Relaxed structures: Pm-3m Ti3AlN(111) on Pnma YAlO3(110)

3 cells of Ti3AlN(111) on 2 of YAlO3(110), with [11-2] along [001]; the film is strained by +4.1% and +2.7% in the plane and −2.9% along its normal. The learned potential PET-MAD placed the film on the substrate, for up to three pairs of terminations. DFT then relaxed up to 6 Å on each side of the interface, with the rest of the substrate held and the rest of the film rigid, and the same atoms of each slab alone.

The interface (51 Al, 15 N, 108 O, 45 Ti and 36 Y atoms), relaxed in r2SCAN+rVV10:
255
Lattice="-10.336 0 0 -5.168 -9.0734 0 0 0 44.8" pbc="T T F"
O -8.19 -2.533 7.019
O -3.022 -2.533 7.019
Y -10.291 -2.723 7.229
Y -5.123 -2.723 7.229
O -6.027 -0.744 7.235
O -0.859 -0.744 7.235
O -11.321 -4.767 7.256
O -6.153 -4.767 7.256
Al -7.548 -1.295 8.112
Al -2.38 -1.295 8.112
Al -10.288 -5.632 8.334
Al -5.12 -5.632 8.334
O -14.125 -6.733 8.576
O -8.957 -6.733 8.576
Y -10.331 -8.648 8.901
Y -5.163 -8.648 8.901
Y -12.729 -4.375 9.139
Y -7.561 -4.375 9.139
O -9.728 -4.125 9.105
O -4.56 -4.125 9.105
O -12.544 -8.845 9.221
O -7.375 -8.845 9.221
O -6.601 -2.406 9.214
O -1.433 -2.406 9.214
O -9.227 -1.506 9.179
O -4.059 -1.506 9.179
O -11.447 -6.389 9.463
O -6.279 -6.389 9.463
Al -12.989 -7.27 10.142
Al -7.821 -7.27 10.142
Al -10.266 -2.73 10.266
Al -5.098 -2.73 10.266
O -14.47 -8.15 10.915
O -9.303 -8.15 10.915
O -13.379 -5.68 11.084
O -8.211 -5.68 11.084
Y -7.814 -1.057 11.091
Y -2.646 -1.057 11.091
O -11.362 -3.938 11.281
O -6.194 -3.938 11.281
O -8.804 -3.061 11.36
O -3.636 -3.061 11.36
O -10.769 -1.302 11.401
O -5.601 -1.302 11.401
Y -10.413 -5.963 11.55
Y -5.245 -5.963 11.55
O -11.878 -7.907 11.655
O -6.71 -7.907 11.655
Al -7.754 -4.28 12.314
Al -2.586 -4.28 12.314
Al -10.343 -8.828 12.365
Al -5.175 -8.828 12.365
O -8.818 -0.661 13.07
O -3.65 -0.661 13.07
Y -10.275 -2.64 13.22
Y -5.107 -2.64 13.22
O -9.907 -7.274 13.354
O -4.739 -7.274 13.354
O -11.854 -5.465 13.442
O -6.686 -5.465 13.442
O -9.27 -4.675 13.447
O -4.102 -4.675 13.447
O -7.323 -2.867 13.535
O -2.155 -2.867 13.535
Y -12.859 -7.5 13.669
Y -7.691 -7.5 13.669
O -6.234 -0.406 13.819
O -1.066 -0.406 13.819
Al -10.336 -5.847 14.521
Al -5.168 -5.847 14.521
Al -7.752 -1.31 14.521
Al -2.584 -1.31 14.521
O -9.27 -2.213 15.223
O -4.102 -2.213 15.223
Y -7.813 -4.193 15.373
Y -2.645 -4.193 15.373
O -13.349 -8.826 15.507
O -8.181 -8.826 15.507
O -11.402 -7.018 15.594
O -6.234 -7.018 15.594
O -8.818 -6.228 15.599
O -3.65 -6.228 15.599
O -10.765 -4.42 15.687
O -5.597 -4.42 15.687
Y -10.397 -9.053 15.821
Y -5.229 -9.053 15.821
O -6.686 -1.959 15.971
O -1.518 -1.959 15.971
Al -12.92 -7.399 16.673
Al -7.752 -7.399 16.673
Al -10.336 -2.863 16.673
Al -5.168 -2.863 16.673
O -8.818 -3.766 17.375
O -3.65 -3.766 17.375
Y -10.275 -5.746 17.525
Y -5.107 -5.746 17.525
O -11.854 -8.571 17.747
O -6.686 -8.571 17.747
O -9.907 -1.306 17.659
O -4.739 -1.306 17.659
O -14.438 -7.78 17.752
O -9.27 -7.78 17.752
O -12.491 -5.972 17.84
O -7.323 -5.972 17.84
Y -7.691 -1.532 17.974
Y -2.523 -1.532 17.974
O -11.402 -3.512 18.124
O -6.234 -3.512 18.124
Al -10.336 -8.952 18.826
Al -5.168 -8.952 18.826
Al -7.752 -4.415 18.826
Al -2.584 -4.415 18.826
O -9.27 -5.319 19.528
O -4.102 -5.319 19.528
Y -12.981 -7.298 19.678
Y -7.813 -7.298 19.678
O -8.181 -2.858 19.812
O -3.013 -2.858 19.812
O -6.234 -1.05 19.899
O -1.066 -1.05 19.899
O -8.818 -0.26 19.904
O -3.65 -0.26 19.904
O -10.765 -7.525 19.992
O -5.597 -7.525 19.992
Y -10.397 -3.085 20.126
Y -5.229 -3.085 20.126
O -11.854 -5.065 20.276
O -6.686 -5.065 20.276
Al -10.331 -5.968 20.997
Al -5.155 -5.969 20.985
Al -7.752 -1.426 20.975
Al -2.589 -1.439 20.986
O -13.966 -6.867 21.708
O -8.8 -6.87 21.684
Y -10.268 -8.826 21.838
Y -5.12 -8.825 21.849
O -4.72 -4.402 21.921
O -9.896 -4.399 21.955
O -6.7 -2.628 22.041
O -12.486 -9.065 22.138
O -1.523 -2.642 22.057
O -9.278 -1.794 22.069
O -4.123 -1.798 22.061
O -2.174 -0.013 22.135
Y -7.685 -4.681 22.247
Y -12.854 -4.68 22.281
O -6.205 -6.619 22.445
O -11.37 -6.603 22.482
Al -10.325 -3.001 23.097
Al -5.175 -3.009 23.06
Al -12.876 -7.522 23.204
Al -7.72 -7.538 23.172
O -14.402 -8.441 23.892
O -9.248 -8.41 23.876
Y -7.832 -1.282 23.969
Y -2.65 -1.287 24.032
O -8.171 -5.995 24.121
O -3.633 -3.385 24.134
O -13.345 -5.97 24.175
O -6.205 -4.254 24.177
O -8.781 -3.378 24.199
O -11.38 -4.255 24.291
O -10.819 -1.638 24.274
O -5.664 -1.581 24.268
O -6.575 -8.247 24.496
Y -5.231 -6.35 24.541
O -11.776 -8.202 24.579
Y -10.402 -6.307 24.619
Al -7.797 -4.581 25.166
Al -10.353 -0.118 25.243
Al -5.159 -0.014 25.242
Al -2.654 -4.521 25.257
Y -5.054 -2.93 25.91
O -8.901 -1.197 25.907
O -3.79 -1.028 25.945
Y -10.387 -3.047 26.034
O -9.17 -4.96 26.365
O -4.206 -4.987 26.359
O -2.285 -3.018 26.383
O -6.956 -3.844 26.586
Al -6.236 -7.926 27.562
Ti -14.058 -6.601 27.728
Ti -9.164 -0.531 27.697
Ti -11.38 -8.045 27.836
Ti -8.866 -6.523 27.76
Al -11.466 -5.481 27.893
Ti -6.083 -5.22 27.85
Ti -1.566 -1.527 27.906
Ti -4.1 -0.611 27.859
Ti -3.159 -3.85 28.042
Ti -8.324 -3.62 28.004
Al -6.522 -1.569 28.197
N -9.926 -2.211 28.538
N -9.69 -8.079 28.949
N -4.443 -5.125 29.041
Ti -10.809 -3.554 29.811
Al -13.166 -8.238 29.948
Ti -7.895 -8.205 29.947
Ti -5.45 -3.507 29.98
Ti -5.308 -6.71 30.071
Al -7.858 -5.171 30.059
Al -2.915 -2.005 30.081
Ti -10.618 -0.675 30.122
Ti -10.341 -6.564 30.177
Ti -13.105 -5.384 30.198
Ti -8.151 -2.073 30.224
Ti -5.42 -0.405 30.348
N -6.265 -8.166 31.2
N -11.36 -5.061 31.212
N -6.295 -2.071 31.263
Ti -7.106 -6.611 32.342
Ti -14.861 -8.172 32.351
Al -9.658 -8.079 32.442
Ti -12.129 -6.696 32.387
Al -4.546 -5.125 32.398
Ti -9.659 -4.951 32.353
Ti -12.345 -3.614 32.362
Ti -7.102 -3.608 32.411
Al -9.778 -2.083 32.4
Ti -4.565 -2.128 32.426
Ti -2.032 -0.542 32.391
Ti -7.162 -0.624 32.472
N -13.159 -8.134 33.545
N -7.991 -5.11 33.545
N -2.823 -2.086 33.545
Ti -11.442 -8.134 34.697
Al -6.271 -8.138 34.686
Ti -14.023 -6.63 34.698
Ti -8.854 -6.618 34.699
Al -11.439 -5.113 34.686
Ti -6.274 -5.11 34.697
Ti -8.855 -3.605 34.698
Ti -3.686 -3.593 34.699
Ti -11.442 -2.085 34.697
Al -6.271 -2.089 34.686
Ti -8.854 -0.569 34.699
Ti -3.687 -0.581 34.698
N -9.718 -8.137 35.857
N -4.55 -5.112 35.857
N -9.718 -2.088 35.857
Al -13.165 -8.137 37.005
Ti -8.023 -8.133 37.049
Ti -10.581 -6.64 37.031
Ti -5.414 -6.606 37.04
Ti -13.191 -5.109 37.049
Al -7.997 -5.112 37.005
Ti -10.581 -3.581 37.04
Ti -5.413 -3.616 37.031
Ti -8.023 -2.084 37.049
Al -2.829 -2.088 37.005
Ti -10.581 -0.592 37.031
Ti -5.414 -0.556 37.04
N -6.265 -8.137 37.803
N -11.433 -5.113 37.803
N -6.265 -2.088 37.803

The strained slab of Pm-3m Ti3AlN(111) alone (15 Al, 15 N and 45 Ti atoms), relaxed in r2SCAN+rVV10:
75
Lattice="-10.336 0 0 -5.168 -9.0734 0 0 0 24" pbc="T T F"
Al -6.252 -8.232 6.909
Al -11.421 -5.206 6.909
Al -6.253 -2.182 6.909
Ti -11.395 -8.237 7.12
Ti -14.004 -6.691 7.141
Ti -8.839 -6.745 7.139
Ti -6.227 -5.205 7.121
Ti -8.845 -3.671 7.14
Ti -3.673 -3.719 7.139
Ti -11.396 -2.179 7.122
Ti -8.846 -0.691 7.14
Ti -3.678 -0.647 7.14
N -9.705 -8.231 8.205
N -4.536 -5.208 8.205
N -9.704 -2.184 8.205
Al -13.146 -8.232 9.289
Al -7.979 -5.208 9.289
Al -2.811 -2.183 9.289
Ti -7.982 -8.236 9.366
Ti -10.567 -6.719 9.36
Ti -5.395 -6.718 9.365
Ti -13.15 -5.206 9.367
Ti -10.563 -3.693 9.367
Ti -5.397 -3.695 9.361
Ti -7.981 -2.186 9.364
Ti -10.564 -0.672 9.364
Ti -5.397 -0.668 9.366
N -6.259 -8.228 10.505
N -11.427 -5.204 10.505
N -6.26 -2.179 10.505
Ti -14.876 -8.227 11.659
Al -9.711 -8.226 11.662
Ti -12.293 -6.715 11.66
Ti -7.125 -6.715 11.663
Ti -9.707 -5.205 11.659
Al -4.542 -5.201 11.662
Ti -12.291 -3.69 11.663
Ti -7.124 -3.692 11.66
Al -9.71 -2.177 11.662
Ti -4.539 -2.178 11.659
Ti -7.127 -0.666 11.662
Ti -1.955 -0.666 11.661
N -13.161 -8.223 12.809
N -7.993 -5.199 12.809
N -2.825 -2.175 12.809
Al -6.273 -8.226 13.95
Al -11.441 -5.202 13.95
Al -6.273 -2.178 13.95
Ti -11.444 -8.223 13.961
Ti -14.025 -6.719 13.962
Ti -8.856 -6.707 13.962
Ti -6.276 -5.199 13.961
Ti -8.857 -3.694 13.962
Ti -3.688 -3.682 13.962
Ti -11.444 -2.174 13.961
Ti -8.856 -0.657 13.962
Ti -3.689 -0.67 13.962
N -9.72 -8.226 15.121
N -4.552 -5.201 15.121
N -9.72 -2.177 15.121
Al -13.167 -8.226 16.269
Ti -8.025 -8.222 16.313
Ti -10.583 -6.729 16.295
Ti -5.416 -6.694 16.304
Ti -13.193 -5.198 16.313
Al -7.999 -5.201 16.269
Ti -10.584 -3.67 16.304
Ti -5.415 -3.705 16.295
Ti -8.025 -2.173 16.313
Al -2.831 -2.177 16.269
Ti -10.583 -0.68 16.295
Ti -5.416 -0.645 16.304
N -6.267 -8.226 17.067
N -11.435 -5.202 17.067
N -6.267 -2.177 17.067

The interface (51 Al, 15 N, 108 O, 45 Ti and 36 Y atoms), relaxed in r2SCAN+rVV10:
255
Lattice="-10.336 0 0 -5.168 -9.0734 0 0 0 44.8" pbc="T T F"
O -8.19 -2.533 7.256
O -3.022 -2.533 7.256
O -11.321 -4.767 7.494
O -6.153 -4.767 7.494
Y -10.291 -2.723 7.466
Y -5.123 -2.723 7.466
O -6.027 -0.744 7.473
O -0.859 -0.744 7.473
Al -7.548 -1.295 8.35
Al -2.38 -1.295 8.35
Al -10.288 -5.632 8.571
Al -5.12 -5.632 8.571
O -14.125 -6.733 8.814
O -8.957 -6.733 8.814
Y -10.331 -8.648 9.139
Y -5.163 -8.648 9.139
O -9.728 -4.125 9.343
O -4.56 -4.125 9.343
Y -12.729 -4.375 9.377
Y -7.561 -4.375 9.377
O -9.227 -1.506 9.417
O -4.059 -1.506 9.417
O -12.544 -8.845 9.458
O -7.375 -8.845 9.458
O -6.601 -2.406 9.452
O -1.433 -2.406 9.452
O -11.447 -6.389 9.701
O -6.279 -6.389 9.701
Al -12.989 -7.27 10.379
Al -7.821 -7.27 10.379
Al -10.266 -2.73 10.504
Al -5.098 -2.73 10.504
O -14.47 -8.15 11.152
O -9.303 -8.15 11.152
O -13.379 -5.68 11.322
O -8.211 -5.68 11.322
Y -7.814 -1.057 11.328
Y -2.646 -1.057 11.328
O -11.362 -3.938 11.519
O -6.194 -3.938 11.519
O -8.804 -3.061 11.598
O -3.636 -3.061 11.598
O -10.769 -1.302 11.638
O -5.601 -1.302 11.638
Y -10.413 -5.963 11.787
Y -5.245 -5.963 11.787
O -11.878 -7.907 11.893
O -6.71 -7.907 11.893
Al -10.343 -8.828 12.603
Al -5.175 -8.828 12.603
Al -7.754 -4.28 12.552
Al -2.586 -4.28 12.552
O -8.818 -0.661 13.308
O -3.65 -0.661 13.308
Y -10.275 -2.64 13.458
Y -5.107 -2.64 13.458
O -9.907 -7.274 13.592
O -4.739 -7.274 13.592
O -11.854 -5.465 13.68
O -6.686 -5.465 13.68
O -9.27 -4.675 13.685
O -4.102 -4.675 13.685
O -7.323 -2.867 13.772
O -2.155 -2.867 13.772
Y -12.859 -7.5 13.906
Y -7.691 -7.5 13.906
O -6.234 -0.406 14.056
O -1.066 -0.406 14.056
Al -10.336 -5.847 14.758
Al -5.168 -5.847 14.758
Al -7.752 -1.31 14.758
Al -2.584 -1.31 14.758
O -9.27 -2.213 15.46
O -4.102 -2.213 15.46
Y -7.813 -4.193 15.61
Y -2.645 -4.193 15.61
O -13.349 -8.826 15.744
O -8.181 -8.826 15.744
O -11.402 -7.018 15.832
O -6.234 -7.018 15.832
O -8.818 -6.228 15.837
O -3.65 -6.228 15.837
O -10.765 -4.42 15.925
O -5.597 -4.42 15.925
Y -10.397 -9.053 16.059
Y -5.229 -9.053 16.059
O -6.686 -1.959 16.209
O -1.518 -1.959 16.209
Al -12.92 -7.399 16.911
Al -7.752 -7.399 16.911
Al -10.336 -2.863 16.911
Al -5.168 -2.863 16.911
O -8.818 -3.766 17.613
O -3.65 -3.766 17.613
Y -10.275 -5.746 17.763
Y -5.107 -5.746 17.763
O -9.907 -1.306 17.897
O -4.739 -1.306 17.897
O -11.854 -8.571 17.985
O -6.686 -8.571 17.985
O -14.438 -7.78 17.99
O -9.27 -7.78 17.99
O -12.491 -5.972 18.077
O -7.323 -5.972 18.077
Y -7.691 -1.532 18.211
Y -2.523 -1.532 18.211
O -11.402 -3.512 18.361
O -6.234 -3.512 18.361
Al -10.336 -8.952 19.063
Al -5.168 -8.952 19.063
Al -7.752 -4.415 19.063
Al -2.584 -4.415 19.063
O -9.27 -5.319 19.765
O -4.102 -5.319 19.765
Y -12.981 -7.298 19.916
Y -7.813 -7.298 19.916
O -8.181 -2.858 20.049
O -3.013 -2.858 20.049
O -6.234 -1.05 20.137
O -1.066 -1.05 20.137
O -8.818 -0.26 20.142
O -3.65 -0.26 20.142
O -10.765 -7.525 20.23
O -5.597 -7.525 20.23
Y -10.397 -3.085 20.364
Y -5.229 -3.085 20.364
O -11.854 -5.065 20.514
O -6.686 -5.065 20.514
Al -10.33 -5.972 21.234
Al -5.156 -5.963 21.223
Al -7.75 -1.425 21.233
Al -2.583 -1.432 21.217
O -13.963 -6.874 21.948
O -8.811 -6.909 21.905
Y -10.257 -8.826 22.078
Y -5.128 -8.813 22.111
O -9.89 -4.382 22.168
O -4.71 -4.399 22.162
O -6.68 -2.63 22.25
O -1.521 -2.614 22.306
O -9.272 -1.776 22.323
O -4.109 -1.791 22.301
O -7.312 -0.009 22.427
O -2.178 -0.018 22.399
Y -12.84 -4.664 22.547
Y -7.694 -4.654 22.45
O -11.337 -6.637 22.732
O -6.222 -6.567 22.667
Al -10.312 -2.988 23.32
Al -5.172 -2.994 23.277
Al -12.869 -7.523 23.425
Al -7.731 -7.513 23.401
O -9.217 -8.497 24.194
O -14.403 -8.386 24.162
O -8.32 -5.975 24.267
O -3.594 -3.417 24.342
Y -2.674 -1.351 24.254
Y -7.852 -1.224 24.323
O -13.248 -5.977 24.381
O -6.224 -4.231 24.413
O -8.717 -3.315 24.449
O -11.305 -4.205 24.466
O -5.647 -1.624 24.509
O -10.811 -1.537 24.502
O -6.56 -8.086 24.691
Y -5.156 -6.279 24.783
O -11.767 -8.253 24.879
Y -10.489 -6.316 24.916
Al -7.769 -4.701 25.354
Al -5.171 -0.127 25.471
Al -0.127 -0.009 25.486
Al -12.827 -4.625 25.603
Y -5.045 -3.181 26.1
Y -10.27 -2.954 26.176
O -9.053 -0.884 26.333
O -4.005 -1.196 26.427
O -4.055 -5.039 26.525
O -6.698 -5.531 26.613
O -9.056 -4.75 26.604
O -2.171 -3 26.594
N -11.732 -5.588 26.925
N -6.395 -9.004 27.134
N -6.74 -2.504 27.314
Ti -2.402 -1.276 27.83
Ti -7.202 -7.114 27.915
Ti -12.346 -7.165 28.014
Ti -7.884 -1.14 28.031
Al -4.657 -5.822 28.075
Ti -7.558 -4.155 28.115
Ti -15.17 -8.532 28.249
Al -9.784 -8.35 28.169
Ti -9.966 -5.654 28.16
Ti -12.316 -4.09 28.365
Ti -5.172 -1.859 28.527
Al -9.975 -2.641 28.831
N -8.186 -5.725 29.242
N -3.246 -2.556 29.204
N -13.365 -8.611 29.281
Ti -11.573 -8.83 30.279
Ti -6.458 -5.579 30.394
Ti -3.798 -0.861 30.441
Al -6.48 -8.585 30.481
Ti -14.111 -7.012 30.455
Al -11.644 -5.642 30.492
Ti -4.104 -3.905 30.472
Ti -8.954 -7.109 30.552
Ti -9.16 -4.264 30.631
Al -6.689 -2.62 30.561
Ti -1.502 -2.519 30.596
Ti -9.158 -0.95 30.657
N -10.005 -8.603 31.632
N -4.789 -5.58 31.617
N -10.014 -2.584 31.68
Al -13.443 -8.613 32.811
Ti -8.274 -8.612 32.809
Ti -10.86 -7.102 32.81
Ti -5.69 -7.1 32.809
Ti -13.442 -5.588 32.809
Al -8.275 -5.589 32.811
Ti -10.858 -4.075 32.809
Ti -5.692 -4.077 32.81
Ti -8.274 -2.563 32.809
Al -3.107 -2.564 32.811
Ti -10.86 -1.053 32.81
Ti -5.69 -1.051 32.809
N -6.554 -8.612 33.962
N -11.722 -5.588 33.962
N -6.554 -2.563 33.962
Ti -15.168 -8.61 35.101
Al -10.005 -8.614 35.132
Ti -12.585 -7.101 35.101
Ti -7.417 -7.102 35.099
Ti -9.999 -5.585 35.101
Al -4.837 -5.589 35.132
Ti -12.585 -4.078 35.099
Ti -7.417 -4.076 35.101
Al -10.005 -2.565 35.132
Ti -4.832 -2.561 35.101
Ti -7.417 -1.053 35.099
Ti -2.248 -1.052 35.101
N -13.444 -8.615 36.232
N -8.277 -5.591 36.232
N -3.109 -2.566 36.232
Ti -14.317 -7.112 37.331
Ti -9.143 -7.089 37.338
Ti -9.149 -4.088 37.331
Ti -3.975 -4.064 37.338
Ti -3.981 -1.064 37.331
Ti -9.143 -1.04 37.338
Ti -11.741 -8.616 37.355
Ti -6.573 -5.592 37.355
Ti -11.741 -2.567 37.355
Al -6.564 -8.614 37.54
Al -11.732 -5.589 37.54
Al -6.564 -2.565 37.54

The strained slab of Pm-3m Ti3AlN(111) alone (15 Al, 15 N and 45 Ti atoms), relaxed in r2SCAN+rVV10:
75
Lattice="-10.336 0 0 -5.168 -9.0734 0 0 0 24" pbc="T T F"
N -6.497 -8.578 6.981
N -11.665 -5.554 6.981
N -6.497 -2.529 6.98
Ti -15.06 -8.579 7.68
Al -9.934 -8.576 7.736
Ti -12.529 -7.098 7.682
Ti -7.361 -7.036 7.685
Ti -9.893 -5.554 7.68
Al -4.766 -5.552 7.735
Ti -7.361 -4.073 7.681
Ti -12.53 -4.012 7.685
Al -9.934 -2.528 7.736
Ti -4.725 -2.53 7.68
Ti -7.361 -0.987 7.685
Ti -2.193 -1.049 7.682
N -13.377 -8.576 8.853
N -8.209 -5.552 8.853
N -3.041 -2.527 8.853
Ti -11.659 -8.576 10.04
Al -6.494 -8.574 10.011
Ti -14.254 -7.065 10.036
Ti -9.085 -7.06 10.039
Al -11.662 -5.55 10.011
Ti -6.491 -5.551 10.04
Ti -9.085 -4.04 10.037
Ti -3.918 -4.036 10.039
Ti -11.659 -2.529 10.039
Al -6.494 -2.525 10.011
Ti -9.086 -1.012 10.038
Ti -3.916 -1.015 10.037
N -9.942 -8.575 11.201
N -4.774 -5.55 11.201
N -9.942 -2.525 11.201
Al -13.396 -8.573 12.337
Ti -8.227 -8.572 12.336
Ti -10.813 -7.061 12.336
Ti -5.643 -7.06 12.336
Ti -13.395 -5.548 12.336
Al -8.228 -5.549 12.337
Ti -10.811 -4.035 12.336
Ti -5.645 -4.037 12.336
Ti -8.227 -2.523 12.336
Al -3.06 -2.524 12.337
Ti -10.813 -1.013 12.336
Ti -5.643 -1.011 12.336
N -6.507 -8.572 13.488
N -11.675 -5.548 13.488
N -6.507 -2.523 13.488
Ti -15.121 -8.569 14.628
Ti -12.537 -7.06 14.627
Ti -7.37 -7.062 14.626
Ti -9.952 -5.545 14.628
Ti -12.538 -4.038 14.626
Ti -7.369 -4.036 14.627
Ti -4.784 -2.521 14.628
Ti -7.37 -1.013 14.626
Ti -2.201 -1.011 14.627
Al -9.958 -8.573 14.658
Al -4.79 -5.549 14.658
Al -9.958 -2.525 14.658
N -13.397 -8.575 15.759
N -8.229 -5.551 15.759
N -3.061 -2.526 15.759
Ti -11.694 -8.576 16.882
Ti -14.27 -7.072 16.858
Ti -9.096 -7.048 16.864
Ti -6.526 -5.551 16.882
Ti -9.102 -4.048 16.858
Ti -3.928 -4.024 16.864
Ti -11.694 -2.527 16.882
Ti -9.096 -1 16.864
Ti -3.934 -1.023 16.858
Al -6.517 -8.573 17.066
Al -11.685 -5.549 17.066
Al -6.517 -2.524 17.066
